Relaxed surfaces of CoSi (P213)

Miller indices refer to the conventional cell with roughly a = 4.4 Å. A slab's termination, or an adsorbate's site, needn't be the most stable one. Unless it was free, the lattice is the bulk crystal's, which may come from another functional.

A (100) slab with C added as an adsorbate (1 C, 16 Co and 16 Si atoms), relaxed in RPBE with the first 16 atoms held:
33
Lattice="4.4581 4.4581 0 -4.4581 4.4581 0 0 0 21.6447" pbc="T T F"
Si 0.725 1.627 5.872
Co -2.923 3.842 5.91
Co 1.536 3.842 5.91
Si 0.725 6.085 5.872
Si -0.697 3.784 6.505
Si 3.761 3.784 6.505
Co -1.544 1.594 6.714
Co -1.544 6.052 6.714
Co 0.634 0.667 8.027
Si -2.931 2.936 8.041
Si 1.527 2.936 8.041
Co 0.634 5.126 8.027
Co -0.643 2.88 8.916
Si -1.537 5.15 8.857
Si 2.921 5.15 8.857
Co -0.643 7.339 8.916
Co -2.872 3.812 10.215
Co 1.585 3.807 10.222
Si 0.698 1.549 10.284
Si 0.696 6.006 10.28
Si -0.75 3.765 11.139
Co 2.863 6.032 11.089
Si -0.683 8.224 11.081
Co -1.559 6.013 11.16
Co 0.656 0.668 12.427
Co 0.7 5.118 12.423
Si 1.508 3.053 12.517
Si -2.88 2.926 12.703
Co -0.669 2.766 13.249
C -2.185 5.993 13.197
Co -0.689 7.318 13.211
Si 2.94 5.08 13.286
Si -1 4.822 13.906

A (100) slab with C added as an adsorbate (1 C, 16 Co and 16 Si atoms), relaxed in RPBE with the first 16 atoms held:
33
Lattice="4.4581 4.4581 0 -4.4581 4.4581 0 0 0 21.6447" pbc="T T F"
Si 0.725 1.627 5.872
Co -2.923 3.842 5.91
Co 1.536 3.842 5.91
Si 0.725 6.085 5.872
Si -0.697 3.784 6.505
Si 3.761 3.784 6.505
Co -1.544 1.594 6.714
Co -1.544 6.052 6.714
Co 0.634 0.667 8.027
Si -2.931 2.936 8.041
Si 1.527 2.936 8.041
Co 0.634 5.126 8.027
Co -0.643 2.88 8.916
Si -1.537 5.15 8.857
Si 2.921 5.15 8.857
Co -0.643 7.339 8.916
Co -2.89 3.801 10.232
Co 1.589 3.805 10.217
Si 0.691 5.976 10.25
Si 0.714 1.548 10.306
Co -1.554 1.566 11.093
Si -0.721 3.785 11.098
Si 3.754 3.788 11.099
Co -1.592 6.063 11.13
Co 0.684 5.089 12.404
Co -3.716 5.049 12.521
Si 1.471 7.215 12.493
Si 1.539 2.937 12.696
Co -0.757 2.913 13.277
Si 2.914 5.135 13.3
Co -0.677 7.486 13.292
Si -1.277 5.381 13.472
C -2.412 4.004 13.713

A (100) slab (16 Co and 16 Si atoms), relaxed in RPBE with the first 16 atoms held:
32
Lattice="4.4581 4.4581 0 -4.4581 4.4581 0 0 0 21.6447" pbc="T T F"
Si 0.725 1.627 5.872
Co -2.923 3.842 5.91
Co 1.536 3.842 5.91
Si 0.725 6.085 5.872
Si -0.697 3.784 6.505
Si 3.761 3.784 6.505
Co -1.544 1.594 6.714
Co -1.544 6.052 6.714
Co 0.634 0.667 8.027
Si -2.931 2.936 8.041
Si 1.527 2.936 8.041
Co 0.634 5.126 8.027
Co -0.643 2.88 8.916
Si -1.537 5.15 8.857
Si 2.921 5.15 8.857
Co -0.643 7.339 8.916
Co -2.868 3.807 10.229
Co 1.59 3.806 10.229
Si 0.694 1.537 10.288
Si 0.694 5.996 10.288
Si -0.696 3.753 11.103
Co -1.593 6.021 11.119
Co 2.866 6.021 11.118
Si -0.698 8.212 11.103
Co -3.77 5.096 12.431
Co 0.688 5.096 12.432
Si 1.537 2.904 12.647
Si 1.535 7.363 12.642
Co -0.69 2.85 13.235
Co -0.689 7.308 13.235
Si -1.503 5.064 13.271
Si 2.956 5.064 13.271
